Relaxed structures: R-3m MgB9N(0001) on P42/mnm SnO2(101)

2 cells of MgB9N(0001) on 2 of SnO2(101), with [1-210] along [10-1]; the film is strained by +4.7% and +0.2% in the plane and −1.1% along its normal. The learned potential PET-MAD placed the film on the substrate, for up to three pairs of terminations. DFT then relaxed up to 6 Å on each side of the interface, with the rest of the substrate held and the rest of the film rigid, and the same atoms of each slab alone.

The interface (108 B, 12 Mg, 12 N, 56 O and 28 Sn atoms), relaxed in r2SCAN+rVV10:
216
Lattice="0 5.7317 0 -9.5039 0 0 0 0 51.2" pbc="T T F"
O -8.627 0.989 6.874
O -3.876 0.989 6.874
O -8.009 3.851 6.873
O -3.257 3.851 6.873
Sn -7.309 2.227 7.747
Sn -2.557 2.227 7.747
Sn -9.322 5.092 7.747
Sn -4.57 5.092 7.747
O -6.218 0.513 8.445
O -1.466 0.513 8.445
O -5.663 3.379 8.447
O -0.911 3.379 8.447
O -8.049 2.027 9.628
O -3.297 2.027 9.628
O -8.584 4.892 9.629
O -3.832 4.892 9.629
Sn -7.097 0.357 10.354
Sn -2.345 0.357 10.354
Sn -4.784 3.222 10.354
Sn -0.032 3.222 10.354
O -5.679 1.568 11.175
O -0.927 1.568 11.175
O -6.204 4.433 11.173
O -1.452 4.433 11.173
O -8.052 0.232 12.202
O -3.3 0.232 12.202
O -8.58 3.098 12.202
O -3.828 3.098 12.202
Sn -4.752 1.436 13.014
Sn 0 1.436 13.014
Sn -7.128 4.302 13.014
Sn -2.376 4.302 13.014
O -6.204 2.64 13.826
O -1.452 2.64 13.826
O -5.676 5.506 13.826
O -0.923 5.506 13.826
O -8.58 1.306 14.859
O -3.828 1.306 14.859
O -8.052 4.172 14.859
O -3.3 4.172 14.859
Sn -7.128 2.51 15.671
Sn -2.376 2.51 15.671
Sn -4.752 5.376 15.671
Sn 0 5.376 15.671
O -6.204 0.848 16.483
O -1.452 0.848 16.483
O -5.676 3.714 16.483
O -0.923 3.714 16.483
O -8.052 2.38 17.516
O -3.3 2.38 17.516
O -8.58 5.246 17.516
O -3.828 5.246 17.516
Sn -7.128 0.718 18.328
Sn -2.376 0.718 18.328
Sn -4.752 3.584 18.328
Sn 0 3.584 18.328
O -5.676 1.922 19.14
O -0.923 1.922 19.14
O -6.204 4.788 19.14
O -1.452 4.788 19.14
O -3.769 3.418 20.123
O -3.285 0.507 20.168
O -8.085 0.631 20.165
O -8.587 3.454 20.169
Sn -4.684 1.761 20.92
Sn -7.15 4.721 20.924
Sn -0.075 1.824 21.034
Sn -2.311 4.584 21.017
O -6.068 3.1 21.685
O -0.912 0.126 21.895
O -5.798 0.255 21.895
O -1.451 2.994 21.944
O -3.782 1.661 22.699
O -8.084 4.434 22.7
O -8.537 1.658 22.848
O -3.366 4.496 22.779
Sn -7.039 2.868 23.379
Sn -4.687 0.012 23.655
Sn -9.408 5.612 23.688
Sn -2.796 2.898 23.978
O -0.963 3.785 24.629
O -6.071 4.195 24.56
O -1.835 0.794 24.866
O -6.802 1.756 25.043
B -5.489 3.893 25.849
B -5.665 1.691 25.911
B -4.198 2.801 25.918
B -0.754 4.282 25.933
B -1.007 0.816 25.998
B -9.101 5.561 25.991
Mg -3.481 0.512 26.11
Mg -8.413 1.99 26.157
B -6.214 4.634 27.23
B -7.803 5.54 27.227
B -6.176 0.713 27.267
B -1.502 1.761 27.328
B -3.073 2.694 27.28
B -1.478 3.555 27.28
N -8.291 2.671 28.052
N -3.533 5.551 28.054
B -7.561 1.321 28.339
B -0.296 2.675 28.348
B -7.574 4.03 28.276
B -2.825 4.2 28.308
B -5.038 5.531 28.323
B -2.834 1.172 28.379
B -5.894 4.033 28.932
B -8.431 5.538 28.933
B -1.143 1.17 28.98
B -5.88 1.317 28.954
B -3.686 2.691 28.962
B -1.144 4.187 28.952
N -5.185 2.678 29.284
N -0.427 5.542 29.282
B -7.241 0.71 29.989
B -2.493 1.785 30.016
B -0.961 2.683 30.001
B -2.494 3.594 29.995
B -7.245 4.629 29.974
B -5.709 5.536 29.982
B -3.039 0.701 31.212
B -7.799 1.789 31.21
B -9.297 2.678 31.208
B -7.791 3.567 31.212
B -3.047 4.655 31.21
B -4.545 5.543 31.208
Mg -5.166 2.677 31.384
Mg -0.414 5.543 31.384
Mg -1.941 2.68 32.467
Mg -6.693 5.545 32.467
B -4.058 0.698 32.641
B -8.811 1.786 32.64
B -7.311 2.683 32.65
B -8.81 3.564 32.641
B -4.059 4.652 32.64
B -2.559 5.548 32.65
B -9.367 0.72 33.859
B -4.615 1.766 33.861
B -6.159 2.678 33.875
B -4.615 3.586 33.859
B -9.367 4.632 33.861
B -1.407 5.544 33.875
N -1.937 2.678 34.563
N -6.689 5.544 34.563
B -5.971 1.162 34.895
B -1.224 1.329 34.893
B -3.436 2.673 34.892
B -1.219 4.028 34.895
B -5.976 4.195 34.893
B -8.188 5.539 34.892
B -4.293 1.159 35.536
B -9.05 1.326 35.536
B -6.832 2.681 35.539
B -9.045 4.025 35.536
B -4.298 4.191 35.536
B -2.08 5.546 35.539
N -8.331 2.676 35.867
N -3.579 5.542 35.867
B -0.904 0.722 36.569
B -5.651 1.767 36.57
B -4.11 2.68 36.556
B -5.656 3.587 36.569
B -0.899 4.633 36.57
B -8.862 5.546 36.556
B -6.207 0.701 37.791
B -1.463 1.789 37.788
B -2.961 2.678 37.786
B -1.455 3.567 37.791
B -6.215 4.655 37.788
B -7.713 5.543 37.786
Mg -8.334 2.677 37.962
Mg -3.582 5.543 37.962
Mg -5.109 2.68 39.046
Mg -0.357 5.545 39.046
B -7.226 0.698 39.219
B -2.475 1.786 39.218
B -0.975 2.683 39.228
B -2.474 3.564 39.219
B -7.227 4.652 39.218
B -5.727 5.548 39.228
B -3.022 0.715 40.428
B -7.775 1.772 40.429
B -7.774 3.581 40.428
B -3.023 4.638 40.429
B -9.318 2.678 40.45
B -4.566 5.543 40.45
N -5.088 2.675 41.145
N -0.336 5.541 41.145
B -9.126 1.163 41.491
B -4.375 1.321 41.491
B -6.588 2.675 41.484
B -4.374 4.028 41.491
B -9.127 4.187 41.491
B -1.836 5.54 41.484
B -7.447 1.168 42.09
B -2.696 1.316 42.089
B -0.47 2.674 42.118
B -2.695 4.034 42.09
B -7.448 4.182 42.089
B -5.222 5.54 42.118
N -1.978 2.674 42.354
N -6.73 5.54 42.354
B -4.042 0.703 43.195
B -8.788 1.783 43.195
B -7.271 2.677 43.184
B -8.793 3.569 43.195
B -4.036 4.649 43.195
B -2.519 5.543 43.184
B -9.373 0.627 44.301
B -4.629 1.861 44.297
B -6.01 2.682 44.274
B -4.621 3.493 44.301
B -9.381 4.727 44.297
B -1.258 5.548 44.274
Mg -2.251 2.649 44.383
Mg -7.003 5.514 44.383

The strained slab of R-3m MgB9N(0001) alone (108 B, 12 Mg and 12 N atoms), relaxed in r2SCAN+rVV10:
132
Lattice="0 5.7317 0 -9.5039 0 0 0 0 32" pbc="T T F"
Mg -3.267 0.338 6.819
B -0.872 0.717 6.81
B -5.635 1.772 6.801
Mg -8.049 2.146 6.816
B -4.256 2.529 7.017
B -5.745 3.352 7.019
B -0.977 4.86 7.004
B -8.999 5.672 6.999
B -6.164 0.69 8.043
B -1.412 1.804 8.039
B -2.973 2.698 8.049
B -1.419 3.601 8.017
B -6.168 4.623 8.02
B -7.723 5.526 8.044
N -8.238 2.664 8.823
N -3.484 5.559 8.825
B -2.772 1.177 9.137
B -7.524 1.315 9.135
B -0.235 2.691 9.087
B -7.532 4.011 9.096
B -2.78 4.211 9.098
B -4.985 5.533 9.089
B -1.089 1.187 9.732
B -5.841 1.306 9.733
B -3.634 2.691 9.745
B -5.839 4.026 9.729
B -1.088 4.199 9.726
B -8.386 5.534 9.741
N -5.134 2.667 10.061
N -0.382 5.558 10.059
B -7.196 0.707 10.778
B -2.443 1.786 10.779
B -0.901 2.69 10.755
B -2.441 3.595 10.77
B -7.193 4.63 10.77
B -5.653 5.535 10.756
B -2.99 0.702 11.99
B -7.75 1.79 11.987
B -9.247 2.678 11.985
B -7.742 3.568 11.99
B -2.998 4.655 11.987
B -4.495 5.544 11.985
Mg -5.117 2.678 12.161
Mg -0.365 5.543 12.161
Mg -1.892 2.68 13.245
Mg -6.644 5.546 13.245
B -4.009 0.699 13.418
B -8.762 1.786 13.417
B -7.262 2.683 13.427
B -8.761 3.565 13.418
B -4.01 4.652 13.417
B -2.51 5.549 13.427
B -9.318 0.721 14.636
B -4.566 1.767 14.638
B -4.566 3.587 14.636
B -9.318 4.633 14.638
B -6.11 2.679 14.652
B -1.358 5.544 14.652
N -1.887 2.679 15.34
N -6.639 5.545 15.34
B -5.922 1.162 15.672
B -1.175 1.329 15.67
B -3.387 2.674 15.669
B -1.17 4.028 15.672
B -5.927 4.195 15.67
B -8.139 5.54 15.669
B -4.243 1.16 16.313
B -9 1.326 16.313
B -6.783 2.681 16.317
B -8.995 4.026 16.313
B -4.248 4.192 16.313
B -2.031 5.547 16.317
N -8.282 2.677 16.644
N -3.53 5.543 16.644
B -0.854 0.722 17.346
B -5.602 1.768 17.347
B -4.061 2.68 17.334
B -5.606 3.588 17.346
B -0.85 4.634 17.347
B -8.813 5.546 17.334
B -6.158 0.702 18.568
B -1.414 1.79 18.565
B -2.911 2.678 18.563
B -1.406 3.568 18.568
B -6.166 4.655 18.565
B -7.663 5.544 18.563
Mg -8.285 2.678 18.74
Mg -3.533 5.543 18.74
Mg -5.06 2.68 19.823
Mg -0.308 5.546 19.823
B -7.177 0.699 19.996
B -2.426 1.786 19.995
B -0.926 2.683 20.005
B -2.425 3.565 19.996
B -7.178 4.652 19.995
B -5.678 5.549 20.005
B -2.973 0.716 21.205
B -7.726 1.773 21.206
B -9.268 2.678 21.227
B -7.725 3.582 21.205
B -2.974 4.638 21.206
B -4.516 5.544 21.227
N -5.038 2.676 21.922
N -0.286 5.542 21.922
B -9.076 1.163 22.269
B -4.326 1.322 22.268
B -6.538 2.675 22.261
B -4.324 4.029 22.269
B -9.078 4.188 22.268
B -1.786 5.541 22.261
B -7.398 1.169 22.867
B -2.647 1.317 22.866
B -0.421 2.675 22.895
B -2.646 4.035 22.867
B -7.399 4.182 22.866
B -5.172 5.541 22.895
N -1.929 2.675 23.131
N -6.681 5.541 23.131
B -3.992 0.704 23.972
B -8.739 1.784 23.972
B -7.222 2.677 23.961
B -8.744 3.57 23.972
B -3.987 4.649 23.972
B -2.47 5.543 23.961
B -9.324 0.628 25.079
B -4.579 1.862 25.075
B -5.96 2.683 25.051
B -4.572 3.494 25.079
B -9.331 4.728 25.075
B -1.208 5.549 25.051
Mg -2.202 2.649 25.161
Mg -6.954 5.515 25.161
